Relaxed structures from a DFT study of Al on Si's site at the Frank partial of interstitial type in Si (Fd-3m)

They can include metastable forms and reference structures, such as a clean host or a free molecule. Learned potentials proposed many of the starting structures, and made any amorphous part.

The defect in the dipole's cell (AlSi623, charge -1), relaxed in r2SCAN:
624
Lattice="20.0514 -20.3168 -0.0005 20.2121 20.3168 -0.0013 0 0 15.3992" pbc="T T T"
Si 25.358 -12.392 0.02
Si 18.647 -9.762 0.018
Si 14.119 -9.16 0.002
Si 20.894 -9.014 0.039
Si 14.135 -6.77 0.042
Si 25.57 6.778 0.041
Si 18.797 9.021 0.039
Si 25.579 9.172 0.002
Si 21.046 9.77 0.017
Si 14.334 12.403 0.021
Si 25.372 -10.049 0.059
Si 27.657 -9.519 0.103
Si 27.653 -7.137 0.12
Si 20.916 -6.666 0.079
Si 29.917 -6.556 0.133
Si 23.192 -5.98 0.101
Si 16.368 -5.898 0.067
Si 23.234 -3.609 0.141
Si 16.382 -3.518 0.118
Si 11.798 -2.814 0.12
Si 18.66 -2.737 0.129
Si 21.042 2.752 0.128
Al 27.919 2.792 0.119
Si 23.323 3.526 0.117
Si 16.45 3.604 0.14
Si 23.332 5.908 0.066
Si 16.494 5.981 0.1
Si 9.777 6.562 0.132
Si 18.774 6.669 0.079
Si 12.041 7.144 0.12
Si 12.037 9.526 0.103
Si 14.321 10.059 0.059
Si 29.933 -4.162 0.179
Si 25.512 -2.903 0.169
Si 18.712 -0.365 0.193
Si 20.988 0.379 0.193
Si 14.164 2.894 0.168
Si 9.758 4.165 0.177
Si 25.522 -0.496 0.288
Si 14.174 0.472 0.28
Si 11.914 -0.296 0.425
Si 27.778 0.238 0.449
Si 8.3 -1.34 1.472
Si 31.371 1.367 1.467
Si 6.013 -1.136 1.596
Si 33.66 1.154 1.598
Si 19.745 -19.146 1.749
Si 35.839 -1.94 1.737
Si 33.729 -1.108 1.654
Si 5.954 1.125 1.654
Si 3.844 1.956 1.738
Si 37.811 1.98 1.731
Si 22.087 18.35 1.73
Si 19.94 19.16 1.748
Si 17.564 -15.995 1.834
Si 6.384 -4.769 1.839
Si 8.502 -3.636 1.839
Si 31.203 3.673 1.82
Si 33.322 4.783 1.847
Si 22.128 16.009 1.834
Si 24.119 -16.061 1.868
Si 19.758 -15.204 1.853
Si 26.443 -13.251 1.944
Si 13.085 -13.207 1.865
Si 19.755 -12.873 1.897
Si 15.265 -12.232 1.887
Si 21.988 -12.145 1.919
Si 15.273 -9.875 1.925
Si 10.806 -9.577 1.889
Si 17.501 -9.019 1.946
Si 10.853 -7.198 1.887
Si 33.327 -4.727 1.897
Si 35.622 -4.241 1.868
Si 6.363 4.74 1.897
Si 28.837 7.206 1.878
Si 22.194 9.029 1.945
Si 28.884 9.585 1.889
Si 24.422 9.888 1.922
Si 17.703 12.156 1.919
Si 24.428 12.245 1.885
Si 19.938 12.885 1.896
Si 26.612 13.222 1.864
Si 13.25 13.263 1.945
Si 19.934 15.216 1.853
Si 28.74 -10.439 2.032
Si 22.009 -9.811 1.961
Si 24.284 -9.184 1.986
Si 30.999 -7.493 2.042
Si 24.304 -6.822 2.022
Si 17.517 -6.657 1.988
Si 26.584 -6.205 2.049
Si 12.975 -6.034 1.97
Si 19.778 -5.883 2.008
Si 12.966 -3.597 2.035
Si 15.226 -2.737 2.05
Si 19.882 3.528 2.048
Si 19.916 5.893 2.007
Si 26.711 6.039 1.983
Si 13.107 6.208 2.048
Si 22.179 6.667 1.986
Si 15.387 6.828 2.022
Si 8.694 7.498 2.042
Si 15.408 9.192 1.986
Si 17.684 9.82 1.961
Si 10.955 10.445 2.032
Si 26.619 -3.8 2.084
Si 19.812 -3.519 2.05
Si 22.098 -2.788 2.068
Si 22.127 -0.41 2.126
Si 17.57 0.421 2.125
Si 17.595 2.799 2.068
Si 24.461 2.754 2.068
Si 10.792 3.156 2.136
Si 26.702 3.612 2.068
Si 13.07 3.801 2.083
Si 28.902 -3.172 2.152
Si 15.304 -0.341 2.177
Si 24.392 0.352 2.174
Si 28.808 -0.753 2.43
Si 10.877 0.718 2.425
Si 8.827 -0.07 3.334
Si 30.852 0.081 3.324
Si 5.035 -1.927 3.543
Si 34.649 1.942 3.542
Si 32.529 -1.58 3.574
Si 2.881 -1.158 3.646
Si 36.803 1.172 3.645
Si 7.154 1.596 3.574
Si 20.759 -18.343 3.678
Si 36.841 -1.141 3.661
Si 2.845 1.155 3.662
Si 18.927 18.356 3.677
Si 20.834 -16.001 3.773
Si 23.05 -15.263 3.796
Si 16.476 -15.228 3.769
Si 16.433 -12.906 3.808
Si 23.079 -12.95 3.841
Si 18.645 -12.099 3.826
Si 11.953 -10.235 3.815
Si 9.705 -6.542 3.802
Si 5.18 -4.216 3.755
Si 9.726 -4.152 3.787
Si 32.244 -3.868 3.819
Si 7.446 3.881 3.818
Si 29.963 4.164 3.771
Si 34.524 4.233 3.758
Si 29.985 6.555 3.795
Si 32.121 7.717 3.791
Si 27.738 10.249 3.814
Si 21.048 12.112 3.825
Si 27.782 12.613 3.794
Si 23.261 12.921 3.806
Si 16.613 12.962 3.841
Si 23.224 15.243 3.764
Si 16.641 15.276 3.796
Si 18.857 16.014 3.773
Si 25.358 -12.393 3.87
Si 25.373 -10.05 3.909
Si 18.649 -9.759 3.868
Si 14.114 -9.167 3.852
Si 20.897 -9.01 3.889
Si 14.132 -6.775 3.892
Si 20.921 -6.659 3.929
Si 16.366 -5.901 3.917
Si 23.328 5.91 3.917
Si 16.494 5.981 3.95
Si 18.773 6.669 3.928
Si 25.56 6.8 3.89
Si 18.797 9.021 3.888
Si 25.573 9.188 3.857
Si 21.045 9.771 3.866
Si 14.321 10.059 3.909
Si 14.334 12.403 3.87
Si 27.657 -9.52 3.954
Si 27.653 -7.139 3.971
Si 29.92 -6.564 3.987
Si 23.2 -5.97 3.95
Si 29.935 -4.173 4.036
Si 23.243 -3.594 3.99
Si 16.38 -3.52 3.968
Si 25.529 -2.885 4.018
Si 11.797 -2.814 3.97
Si 18.658 -2.739 3.979
Si 18.709 -0.367 4.043
Si 20.983 0.377 4.043
Si 21.024 2.751 3.986
Si 27.878 2.836 3.977
Si 14.164 2.894 4.017
Si 23.296 3.527 3.971
Si 16.45 3.604 3.99
Si 9.758 4.165 4.026
Si 9.777 6.562 3.982
Si 12.041 7.144 3.969
Si 12.037 9.526 3.953
Si 25.52 -0.463 4.128
Si 14.174 0.472 4.13
Si 11.914 -0.296 4.275
Si 27.782 0.305 4.27
Si 8.3 -1.34 5.322
Si 31.382 1.35 5.316
Si 6.013 -1.136 5.446
Si 33.671 1.151 5.445
Si 33.732 -1.111 5.503
Si 5.954 1.126 5.504
Si 19.746 -19.146 5.599
Si 35.841 -1.942 5.587
Si 3.844 1.956 5.588
Si 37.811 1.98 5.58
Si 22.086 18.351 5.58
Si 19.939 19.16 5.598
Si 24.121 -16.061 5.717
Si 17.568 -15.995 5.687
Si 19.761 -15.203 5.705
Si 13.079 -13.21 5.713
Si 19.756 -12.872 5.747
Si 15.263 -12.234 5.736
Si 10.806 -9.577 5.739
Si 10.853 -7.198 5.736
Si 6.384 -4.767 5.689
Si 33.328 -4.727 5.747
Si 35.623 -4.243 5.718
Si 8.502 -3.635 5.689
Si 31.184 3.65 5.676
Si 6.364 4.74 5.747
Si 33.306 4.78 5.685
Si 28.838 7.209 5.732
Si 28.884 9.589 5.738
Si 24.426 12.251 5.738
Si 19.937 12.885 5.745
Si 26.611 13.224 5.714
Si 19.934 15.217 5.702
Si 22.128 16.01 5.683
Si 26.443 -13.252 5.794
Si 21.99 -12.144 5.769
Si 15.272 -9.876 5.774
Si 22.011 -9.808 5.811
Si 24.286 -9.181 5.836
Si 17.5 -9.019 5.796
Si 17.518 -6.657 5.838
Si 12.975 -6.034 5.82
Si 26.715 6.046 5.816
Si 22.177 6.669 5.836
Si 22.192 9.032 5.796
Si 15.408 9.192 5.835
Si 17.683 9.821 5.81
Si 24.418 9.896 5.776
Si 17.703 12.156 5.768
Si 13.25 13.263 5.795
Si 28.74 -10.439 5.882
Si 31.001 -7.495 5.895
Si 24.308 -6.818 5.872
Si 26.588 -6.199 5.898
Si 19.78 -5.882 5.857
Si 26.623 -3.791 5.934
Si 12.965 -3.597 5.885
Si 19.812 -3.518 5.9
Si 22.1 -2.787 5.918
Si 15.225 -2.738 5.9
Si 17.588 2.798 5.92
Si 24.466 2.75 5.898
Si 19.873 3.529 5.903
Si 26.732 3.605 5.892
Si 13.068 3.8 5.932
Si 19.913 5.894 5.858
Si 13.107 6.208 5.897
Si 15.386 6.828 5.871
Si 8.695 7.498 5.892
Si 10.956 10.443 5.884
Si 28.901 -3.147 5.989
Si 22.125 -0.409 5.975
Si 15.302 -0.342 6.028
Si 17.568 0.421 5.975
Si 24.392 0.353 6.026
Si 10.791 3.156 5.986
Si 28.811 -0.706 6.274
Si 10.877 0.718 6.275
Si 8.826 -0.069 7.184
Si 30.86 0.086 7.184
Si 5.035 -1.925 7.393
Si 32.533 -1.58 7.425
Si 7.154 1.596 7.424
Si 34.649 1.94 7.393
Si 20.759 -18.343 7.528
Si 2.88 -1.158 7.496
Si 36.841 -1.141 7.512
Si 2.845 1.155 7.512
Si 36.804 1.172 7.494
Si 18.927 18.356 7.528
Si 20.839 -16.001 7.622
Si 23.054 -15.262 7.645
Si 16.467 -15.229 7.614
Si 5.179 -4.214 7.604
Si 9.725 -4.152 7.637
Si 29.967 4.164 7.631
Si 34.51 4.231 7.601
Si 29.985 6.556 7.648
Si 32.121 7.717 7.642
Si 27.782 12.612 7.643
Si 23.222 15.247 7.614
Si 16.641 15.275 7.646
Si 18.858 16.014 7.623
Si 16.432 -12.907 7.656
Si 23.081 -12.949 7.69
Si 25.36 -12.391 7.72
Si 18.644 -12.099 7.675
Si 11.953 -10.235 7.665
Si 18.649 -9.759 7.717
Si 14.114 -9.168 7.702
Si 20.898 -9.009 7.739
Si 14.132 -6.775 7.741
Si 9.705 -6.542 7.651
Si 32.245 -3.867 7.669
Si 7.446 3.881 7.669
Si 25.562 6.788 7.739
Si 18.795 9.022 7.738
Si 25.576 9.181 7.7
Si 21.043 9.772 7.717
Si 27.738 10.248 7.664
Si 21.047 12.113 7.675
Si 14.334 12.403 7.721
Si 23.258 12.927 7.656
Si 16.613 12.961 7.691
Si 25.374 -10.048 7.758
Si 27.658 -9.517 7.803
Si 27.654 -7.135 7.82
Si 20.922 -6.658 7.779
Si 29.918 -6.553 7.833
Si 23.201 -5.969 7.8
Si 16.366 -5.9 7.767
Si 23.244 -3.592 7.841
Si 16.381 -3.52 7.818
Si 11.797 -2.814 7.819
Si 18.659 -2.739 7.829
Si 21.033 2.751 7.828
Si 27.891 2.829 7.819
Si 23.313 3.529 7.817
Si 16.443 3.605 7.84
Si 23.327 5.911 7.765
Si 16.492 5.981 7.8
Si 9.777 6.562 7.832
Si 18.771 6.671 7.778
Si 12.041 7.142 7.82
Si 12.038 9.524 7.804
Si 14.321 10.059 7.759
Si 29.934 -4.154 7.879
Si 25.531 -2.883 7.869
Si 18.709 -0.366 7.892
Si 20.985 0.378 7.893
Si 14.159 2.894 7.867
Si 9.758 4.165 7.877
Si 25.519 -0.46 7.981
Si 14.173 0.472 7.98
Si 11.913 -0.297 8.125
Si 27.78 0.308 8.128
Si 8.3 -1.339 9.171
Si 31.386 1.356 9.174
Si 6.012 -1.136 9.296
Si 33.674 1.152 9.298
Si 19.745 -19.146 9.448
Si 35.84 -1.942 9.438
Si 33.73 -1.111 9.357
Si 5.954 1.126 9.354
Si 3.844 1.956 9.438
Si 37.811 1.98 9.43
Si 22.087 18.351 9.431
Si 19.94 19.16 9.448
Si 17.57 -15.994 9.529
Si 19.763 -15.203 9.549
Si 6.383 -4.767 9.538
Si 8.502 -3.635 9.538
Si 31.186 3.654 9.538
Si 33.309 4.782 9.535
Si 22.128 16.01 9.535
Si 24.121 -16.061 9.568
Si 26.443 -13.251 9.644
Si 13.081 -13.208 9.564
Si 19.757 -12.872 9.595
Si 15.264 -12.233 9.585
Si 21.991 -12.143 9.618
Si 15.272 -9.875 9.623
Si 10.807 -9.577 9.589
Si 17.5 -9.019 9.645
Si 10.853 -7.198 9.586
Si 33.327 -4.727 9.598
Si 35.623 -4.242 9.568
Si 6.364 4.74 9.597
Si 28.839 7.21 9.585
Si 22.191 9.032 9.644
Si 28.884 9.589 9.588
Si 24.417 9.896 9.619
Si 17.703 12.156 9.619
Si 24.426 12.251 9.582
Si 19.937 12.885 9.597
Si 26.611 13.225 9.563
Si 13.25 13.263 9.645
Si 19.934 15.217 9.553
Si 28.74 -10.439 9.731
Si 22.012 -9.808 9.66
Si 24.286 -9.18 9.685
Si 31 -7.493 9.74
Si 24.308 -6.817 9.722
Si 17.518 -6.657 9.687
Si 26.588 -6.198 9.748
Si 12.975 -6.034 9.669
Si 19.78 -5.882 9.707
Si 12.965 -3.597 9.734
Si 19.813 -3.518 9.75
Si 15.225 -2.738 9.749
Si 19.873 3.529 9.745
Si 26.732 3.607 9.726
Si 19.913 5.893 9.706
Si 26.715 6.048 9.669
Si 13.107 6.208 9.748
Si 22.176 6.669 9.687
Si 15.387 6.828 9.722
Si 8.695 7.498 9.742
Si 15.408 9.192 9.686
Si 17.683 9.821 9.661
Si 10.955 10.445 9.731
Si 26.624 -3.789 9.785
Si 28.903 -3.143 9.84
Si 22.101 -2.786 9.769
Si 22.125 -0.409 9.826
Si 17.569 0.421 9.825
Si 17.588 2.798 9.765
Si 24.467 2.751 9.751
Si 10.791 3.156 9.837
Si 13.068 3.8 9.784
Si 15.303 -0.342 9.877
Si 24.392 0.353 9.88
Si 28.81 -0.703 10.135
Si 10.877 0.718 10.125
Si 8.826 -0.07 11.034
Si 30.86 0.093 11.042
Si 5.035 -1.927 11.243
Si 34.65 1.942 11.246
Si 32.529 -1.578 11.277
Si 2.881 -1.158 11.346
Si 36.804 1.172 11.345
Si 7.154 1.596 11.274
Si 20.758 -18.343 11.378
Si 36.841 -1.142 11.362
Si 2.845 1.155 11.362
Si 34.529 4.235 11.442
Si 18.927 18.356 11.378
Si 20.834 -16.001 11.472
Si 23.05 -15.263 11.495
Si 16.481 -15.226 11.457
Si 16.435 -12.905 11.505
Si 23.079 -12.949 11.54
Si 18.646 -12.098 11.523
Si 11.954 -10.234 11.515
Si 9.705 -6.542 11.5
Si 5.18 -4.216 11.455
Si 9.726 -4.152 11.486
Si 32.245 -3.867 11.519
Si 7.446 3.881 11.519
Si 29.967 4.166 11.491
Si 29.987 6.557 11.502
Si 32.122 7.719 11.492
Si 25.573 9.188 11.544
Si 27.737 10.251 11.513
Si 21.049 12.112 11.525
Si 27.782 12.614 11.492
Si 23.261 12.921 11.507
Si 16.613 12.962 11.541
Si 23.224 15.242 11.465
Si 16.641 15.276 11.497
Si 18.857 16.014 11.473
Si 25.358 -12.392 11.569
Si 25.373 -10.049 11.608
Si 18.65 -9.758 11.566
Si 14.114 -9.167 11.551
Si 20.898 -9.009 11.588
Si 14.132 -6.775 11.591
Si 20.922 -6.658 11.629
Si 16.366 -5.9 11.616
Si 23.327 5.911 11.614
Si 16.494 5.981 11.65
Si 18.773 6.669 11.629
Si 25.559 6.802 11.587
Si 18.797 9.021 11.589
Si 21.045 9.771 11.567
Si 14.321 10.059 11.609
Si 14.334 12.403 11.571
Si 27.657 -9.519 11.652
Si 27.653 -7.137 11.669
Si 29.918 -6.559 11.679
Si 23.201 -5.969 11.65
Si 29.935 -4.166 11.725
Si 23.245 -3.593 11.691
Si 16.381 -3.52 11.667
Si 25.531 -2.883 11.721
Si 11.798 -2.814 11.669
Si 18.658 -2.739 11.678
Si 18.71 -0.366 11.742
Si 20.985 0.377 11.744
Si 21.024 2.751 11.671
Si 27.879 2.841 11.661
Si 14.164 2.894 11.718
Si 23.296 3.527 11.664
Si 16.45 3.604 11.69
Si 9.758 4.165 11.727
Si 9.777 6.562 11.682
Si 12.041 7.144 11.669
Si 12.037 9.526 11.653
Si 25.519 -0.46 11.835
Si 14.174 0.472 11.83
Si 11.914 -0.296 11.975
Si 27.777 0.311 11.988
Si 8.3 -1.34 13.022
Si 31.381 1.37 13.031
Si 6.013 -1.136 13.146
Si 33.668 1.153 13.149
Si 33.731 -1.109 13.207
Si 5.954 1.125 13.204
Si 19.745 -19.146 13.299
Si 35.84 -1.941 13.287
Si 3.844 1.956 13.287
Si 37.81 1.98 13.281
Si 22.086 18.35 13.28
Si 19.94 19.16 13.298
Si 24.119 -16.061 13.418
Si 17.564 -15.995 13.383
Si 19.758 -15.204 13.402
Si 13.088 -13.203 13.412
Si 19.755 -12.873 13.446
Si 15.268 -12.23 13.433
Si 10.806 -9.576 13.439
Si 10.853 -7.197 13.435
Si 6.384 -4.769 13.389
Si 33.327 -4.726 13.448
Si 35.622 -4.242 13.418
Si 8.502 -3.636 13.388
Si 31.22 3.678 13.385
Si 6.363 4.74 13.447
Si 33.332 4.789 13.37
Si 28.837 7.211 13.436
Si 28.883 9.588 13.435
Si 24.429 12.245 13.436
Si 19.938 12.885 13.446
Si 26.612 13.222 13.414
Si 19.934 15.216 13.402
Si 22.128 16.009 13.384
Si 26.443 -13.251 13.494
Si 21.989 -12.145 13.468
Si 15.274 -9.873 13.473
Si 22.009 -9.81 13.51
Si 24.284 -9.183 13.535
Si 17.502 -9.018 13.495
Si 17.518 -6.656 13.537
Si 12.975 -6.034 13.519
Si 26.71 6.045 13.502
Si 22.179 6.667 13.538
Si 22.194 9.029 13.495
Si 15.408 9.192 13.535
Si 17.684 9.82 13.511
Si 24.423 9.888 13.474
Si 17.703 12.156 13.469
Si 13.249 13.264 13.495
Si 28.74 -10.439 13.581
Si 30.999 -7.491 13.591
Si 24.305 -6.821 13.572
Si 26.585 -6.201 13.597
Si 19.779 -5.882 13.557
Si 26.624 -3.796 13.635
Si 12.966 -3.596 13.584
Si 19.812 -3.518 13.599
Si 22.099 -2.787 13.619
Si 15.226 -2.737 13.6
Si 17.595 2.799 13.618
Si 24.465 2.756 13.58
Si 19.882 3.528 13.6
Si 26.707 3.624 13.553
Si 13.07 3.801 13.633
Si 19.916 5.893 13.556
Si 13.107 6.208 13.597
Si 15.387 6.828 13.571
Si 8.694 7.498 13.591
Si 10.955 10.446 13.581
Si 28.908 -3.157 13.679
Si 22.132 -0.409 13.676
Si 15.304 -0.341 13.727
Si 17.57 0.422 13.675
Si 24.399 0.354 13.737
Si 10.792 3.156 13.686
Si 28.804 -0.736 13.986
Si 10.877 0.718 13.974
Si 8.827 -0.07 14.884
Si 30.845 0.086 14.884
Si 5.035 -1.927 15.093
Si 32.525 -1.576 15.124
Si 7.155 1.596 15.124
Si 34.647 1.942 15.097
Si 20.759 -18.343 15.228
Si 2.881 -1.158 15.195
Si 36.841 -1.141 15.211
Si 2.845 1.155 15.212
Si 36.802 1.173 15.195
Si 18.926 18.356 15.227
Si 20.833 -16.001 15.323
Si 23.049 -15.263 15.345
Si 16.469 -15.229 15.314
Si 5.18 -4.216 15.304
Si 9.726 -4.153 15.336
Si 30.004 4.221 15.316
Si 34.513 4.234 15.301
Si 30.015 6.58 15.345
Si 32.133 7.738 15.341
Si 27.783 12.61 15.343
Si 23.224 15.242 15.314
Si 16.641 15.276 15.346
Si 18.857 16.014 15.323
Si 16.431 -12.908 15.356
Si 23.079 -12.949 15.39
Si 18.643 -12.101 15.374
Si 11.961 -10.223 15.364
Si 9.705 -6.543 15.351
Si 32.243 -3.865 15.369
Si 7.446 3.881 15.368
Si 27.739 10.245 15.364
Si 21.049 12.111 15.374
Si 23.261 12.921 15.356
Si 16.613 12.962 15.39
